Relaxed structures from a DFT study of the aqueous cleavage of the Si-Si bond of SiH3-SiH3 (a cluster model of silicon) by HO2⁻ (keeping its O-O bond); 3 further explicit waters

They can include metastable forms and fragments. Learned potentials proposed many of the starting structures.

The reactants' complex (13 H, 5 O and 2 Si atoms, charge -1, singlet), relaxed in B3LYP-D4 in a continuum of water:
20
pbc="F F F"
Si -1.768 -0.552 -1.605
Si 0.376 -1.382 -2.019
O 0.84 1.835 -0.785
O 0.305 0.65 -0.122
O 0.518 0.428 3.576
O -1.277 1.56 1.725
O 2.184 -0.236 1.413
H -2.188 -0.768 -0.197
H -2.778 -1.274 -2.442
H -1.895 0.883 -1.964
H 0.953 -2.078 -0.841
H 1.309 -0.326 -2.5
H 0.345 -2.4 -3.116
H 1.464 0.095 0.766
H 1.17 0.127 2.902
H -0.19 0.834 3.026
H -0.697 1.217 0.962
H -2.122 1.096 1.626
H 2.277 -1.181 1.22
H 1.176 1.472 -1.624

The products' complex (13 H, 5 O and 2 Si atoms, charge -1, singlet), relaxed in B3LYP-D4 in a continuum of water:
20
pbc="F F F"
Si -0.229 -1.259 -1.495
Si 0.041 2.653 -0.344
O -0.821 -2.542 0.898
O 0.322 -2.141 0.087
O -0.607 -0.493 -3.057
O 1.731 -0.573 1.733
O -0.872 -0.306 2.591
H 1.26 -1.147 -1.659
H -0.997 -2.475 -1.888
H -0.941 -0.242 -0.659
H -0.94 2.281 0.705
H 0.421 4.079 -0.17
H 1.253 1.809 -0.221
H 1.287 -1.169 1.063
H -0.26 0.408 -3.135
H 2.064 0.176 1.216
H 0.09 -0.218 2.383
H -0.953 -1.761 1.49
H -0.561 2.471 -1.687
H -1.288 0.449 2.148

An intermediate (13 H, 5 O and 2 Si atoms, charge -1, singlet), relaxed in B3LYP-D4 in a continuum of water:
20
pbc="F F F"
Si 0.534 1.851 -0.255
Si 0.989 0.582 -2.18
O -1.618 -0.013 -0.008
O -0.382 0.372 0.657
O 1.083 -1.857 0.969
O -1.203 0.91 3.162
O -1.037 -2.687 -0.57
H 1.404 1.722 0.962
H 1.351 3.043 -0.853
H -0.753 2.609 -0.204
H 0.501 1.301 -3.397
H 2.469 0.468 -2.353
H 0.453 -0.807 -2.268
H 0.583 -0.995 0.924
H 1.044 -2.126 1.898
H -0.212 -2.586 -0.037
H -0.903 0.729 2.229
H -2.128 1.18 3.075
H -0.731 -2.743 -1.488
H -1.445 -0.953 -0.265

An intermediate (13 H, 5 O and 2 Si atoms, charge -1, singlet), relaxed in B3LYP-D4 in a continuum of water:
20
pbc="F F F"
Si 1.881 -1.096 -2.186
Si -0.472 -1.927 1.852
O 1.238 -0.03 0.015
O 0.686 -0.283 -1.312
O -0.091 2.399 0.534
O -1.323 1.593 -1.882
O -1.743 1.574 2.614
H 2.181 -2.397 -1.549
H 1.252 -1.267 -3.515
H 3.103 -0.266 -2.264
H -1.515 -1.267 2.751
H -1.382 -2.965 1.216
H 0.175 -2.81 2.907
H -1.628 0.608 2.623
H -0.633 2.349 -0.282
H 0.486 1.608 0.444
H -1.087 2.093 -2.678
H -0.628 0.904 -1.802
H -1.165 1.879 1.874
H 0.665 -0.698 0.642

A reactant or product on its own (4 H, 2 O and 1 Si atoms, singlet), relaxed in B3LYP-D4 in a continuum of water:
7
pbc="F F F"
O 0.081 0.975 -1.423
O 0.614 -0.24 -0.824
Si -0.234 -0.507 0.621
H 0.847 1.578 -1.366
H 0.365 -1.772 1.099
H -1.678 -0.648 0.336
H 0.005 0.614 1.557
